Relaxed structures: Fd-3m Bi2Ru2O7(100) on Fm-3m HfN(100)

1 cell of Bi2Ru2O7(100) on 5 of HfN(100), with [01-1] along [01-3]; the film is strained by −1.7% and −1.7% in the plane and +2.0% along its normal. The learned potential PET-MAD placed the film on the substrate, for up to three pairs of terminations. DFT then relaxed up to 6 Å on each side of the interface, with the rest of the substrate held and the rest of the film rigid, and the same atoms of each slab alone.

The interface (10 Bi, 30 Hf, 30 N, 35 O and 10 Ru atoms), relaxed in r2SCAN+rVV10:
115
Lattice="3.192 6.3839 0 -6.3839 3.192 0 0 0 40.32" pbc="T T F"
N -6.377 3.192 6.777
N -3.185 3.192 6.777
N 0.007 3.192 6.777
N -3.185 6.384 6.777
N 0.007 6.384 6.777
Hf -1.591 1.596 6.978
Hf -4.783 4.788 6.978
Hf -1.591 4.788 6.978
Hf 1.601 4.788 6.978
Hf -1.591 7.98 6.978
N -1.592 1.595 9.116
Hf -6.382 3.191 9.138
Hf -3.19 3.191 9.138
Hf 0.002 3.191 9.138
N -4.784 4.787 9.116
N -1.592 4.787 9.116
N 1.6 4.787 9.116
Hf -3.19 6.383 9.138
Hf 0.002 6.383 9.138
N -1.592 7.979 9.116
N 0 0 11.389
Hf -1.596 1.596 11.389
N -3.192 3.192 11.389
N 0 3.192 11.389
Hf -4.788 4.788 11.389
Hf -1.596 4.788 11.389
Hf 1.596 4.788 11.389
N -3.192 6.384 11.389
N 0 6.384 11.389
Hf -1.596 7.98 11.389
N -1.598 1.593 13.621
N -4.786 4.785 13.626
N -1.596 4.79 13.621
N 1.6 4.789 13.622
N -1.597 7.981 13.634
Hf -3.203 3.192 13.683
Hf 0.005 3.188 13.701
Hf -3.182 6.389 13.677
Hf -0.002 6.394 13.676
Hf -3.19 9.563 13.67
Hf -1.611 1.575 15.917
N 0.005 3.192 15.94
Hf -4.773 4.756 15.919
Hf -1.612 4.813 15.912
Hf 1.634 4.806 15.909
Hf -1.608 7.988 15.94
N -6.38 3.197 15.971
N -3.19 3.189 15.995
N -3.193 6.383 15.986
N 0.001 6.384 15.978
Hf 0.039 3.188 18.027
N -1.577 1.605 18.091
N -1.575 4.779 18.105
N 1.601 4.764 18.136
N -1.614 8.006 18.147
N -4.8 4.775 18.189
Hf -3.208 3.195 18.415
Hf -0.016 6.396 18.382
Hf -3.162 6.377 18.487
Hf 3.136 6.361 18.609
O 0.128 6.572 20.263
O -2.934 3.173 20.355
O -2.939 6.322 20.362
O 2.736 6.293 20.472
Bi -0.901 2.723 20.834
Ru 1.04 5.511 21.555
O -0.848 4.604 21.984
O 1.458 3.587 22.115
Bi -3.194 5.418 22.234
O -0.887 1.869 22.687
Bi -1.439 8.566 23.276
Ru 1.525 6.538 23.475
Ru 0.021 3.485 23.559
O -2.374 6.707 23.715
O 0.168 7.517 24.433
O -3.229 9.292 24.408
O 0.809 5.019 24.49
O 1.098 2.421 24.714
O -1.446 3.653 24.721
O -4.091 3.233 25.103
Ru -2.462 2.508 25.897
Ru -5.651 4.104 25.901
Bi -0.959 5.659 25.924
Bi -4.025 7.189 25.916
O -0.875 1.683 26.696
O -2.118 3.937 27.168
O 0.721 4.872 27.176
O -4.728 5.229 27.183
O -0.215 7.713 27.182
O -2.822 9.002 27.167
O -2.471 6.471 27.655
Ru -3.277 4.855 28.468
Bi 1.544 6.53 28.538
Ru -1.649 8.107 28.463
Bi -0.09 3.24 28.561
O -4.062 3.287 29.075
O -1.769 4.588 29.653
O -4.403 5.904 29.652
O -0.453 7.148 29.733
O -3.13 8.492 29.736
O -0.886 1.652 30.073
O 0.714 4.864 30.163
Ru -4.055 7.283 30.948
Ru -0.874 5.686 30.951
Bi -2.541 2.357 31.527
Bi -5.713 3.952 31.515
O -2.419 6.577 31.614
O -1.278 4.399 32.363
O -4.852 6.19 32.355
O -0.066 6.861 32.404
O -3.601 8.636 32.399
O -0.773 1.877 32.89
O -4.21 2.982 33.039
Ru 0.058 3.551 33.246
Bi -1.938 7.548 33.459

The strained slab of Fd-3m Bi2Ru2O7(100) alone (10 Bi, 35 O and 10 Ru atoms), relaxed in r2SCAN+rVV10:
55
Lattice="3.192 6.3839 0 -6.3839 3.192 0 0 0 26.88" pbc="T T F"
O 1.363 5.593 6.495
Bi -1.744 3.256 7.463
O -3.72 3.308 8.004
Ru 1.919 5.084 7.984
O -3.045 6.969 8.1
O 0.995 3.582 8.692
O -1.478 4.848 8.819
O 3 6.141 9.024
O -1.252 2.187 9.214
Bi -1.295 7.91 9.287
Bi -3.672 5.34 9.557
Ru 1.404 6.815 10.04
Ru -0.347 3.757 10.147
O 0.571 5.257 10.905
O -2.667 6.841 10.868
O 0.816 2.689 11.244
O 0.076 7.805 11.223
O -1.677 3.989 11.432
O 2.506 6.586 11.601
O -4.282 3.711 11.995
Ru 0.517 1.268 12.582
Ru -2.715 2.9 12.598
Bi 2.134 4.491 12.558
Bi -1.14 6.134 12.561
O -1.106 2.066 13.408
O -2.348 4.32 13.88
O 0.49 5.255 13.888
O -4.959 5.612 13.895
O -0.446 8.096 13.894
O -3.053 9.385 13.879
O -2.701 6.854 14.367
Ru -3.508 5.238 15.18
Bi 1.313 6.914 15.25
Ru -1.88 8.49 15.175
Bi -0.321 3.623 15.273
O -4.293 3.67 15.786
O -2 4.971 16.365
O -4.634 6.287 16.363
O -0.684 7.531 16.445
O -3.361 8.876 16.448
O -1.117 2.035 16.785
O 0.483 5.247 16.875
Ru 2.099 4.474 17.66
Ru -1.105 6.069 17.663
Bi 0.44 1.143 18.227
Bi -2.771 2.74 18.238
O -2.65 6.96 18.326
O 1.302 3.381 19.067
O -1.509 4.782 19.075
O 2.552 5.828 19.111
O -0.296 7.244 19.116
O -1.004 2.26 19.601
O -4.441 3.366 19.751
Ru -0.173 3.934 19.957
Bi -2.169 7.931 20.17
